Relaxed surfaces of Sc3TiN4 (Cmmm)

Miller indices refer to the conventional cell with roughly a = 6.3 Å, b = 8.9 Å, c = 3.1 Å. A slab's termination, or an adsorbate's site, needn't be the most stable one. Unless it was free, the lattice is the bulk crystal's, which may come from another functional.

A (010) slab (12 N, 9 Sc and 3 Ti atoms), relaxed in r2SCAN with the first 8 atoms held:
24
Lattice="3.1231 0 0 0 6.2621 0 0 0 25.9882" pbc="T T F"
Sc 1.562 1.566 11.918
N 0 3.131 11.864
Sc 1.562 4.697 11.918
N 0 0 11.972
Ti 0 0 14.125
N 1.562 1.502 14.125
Sc 0 3.131 14.125
N 1.562 4.76 14.125
N 0 0 7.519
Sc 1.562 1.564 7.558
N 0 3.131 7.607
Sc 1.562 4.698 7.558
Sc 0 0 9.731
N 1.562 1.628 9.692
Ti 0 3.131 9.721
N 1.562 4.634 9.692
N 0 0 16.344
Sc 1.562 1.537 16.314
Sc 1.562 4.725 16.314
N 0 3.131 16.421
Ti 0 3.131 18.37
Sc 0 0 18.521
N 1.562 1.651 18.546
N 1.562 4.611 18.546

A (201) slab (20 N, 15 Sc and 5 Ti atoms), relaxed in r2SCAN:
40
Lattice="6.2479 0 0 0.0124 6.2479 0 0 0 23.8339" pbc="T T F"
Sc 4.683 1.556 7.524
N 6.196 3.167 7.495
Sc 1.566 4.679 7.524
N 3.18 6.19 7.495
N 6.207 6.195 7.521
Sc 1.565 1.562 7.553
N 3.167 3.16 7.573
Ti 4.684 4.675 7.702
N 4.67 4.661 9.644
Sc 0.019 0.019 9.738
Sc 3.115 0.008 9.725
N 1.596 1.593 9.701
N 4.648 1.596 9.687
Sc 0.014 3.115 9.725
Ti 3.097 3.091 9.741
N 1.605 4.644 9.687
N 3.096 0.036 11.917
Ti 1.569 1.566 11.917
Sc 4.693 1.566 11.917
N 0.042 3.096 11.917
N 3.11 3.104 11.865
Sc 1.575 4.69 11.917
Sc 4.699 4.69 11.917
N 0.028 0.028 11.969
Ti 0.041 0.041 14.093
Sc 3.124 0.017 14.109
N 1.542 1.539 14.133
N 4.739 1.536 14.147
Sc 0.024 3.124 14.109
Sc 3.119 3.113 14.096
N 1.545 4.735 14.147
N 4.729 4.719 14.19
Ti 4.715 4.705 16.131
Sc 1.573 1.57 16.281
Sc 4.704 1.576 16.31
N 3.192 3.185 16.313
N 6.219 3.19 16.339
Sc 1.585 4.7 16.31
N 3.202 6.213 16.339
N 6.232 6.22 16.261
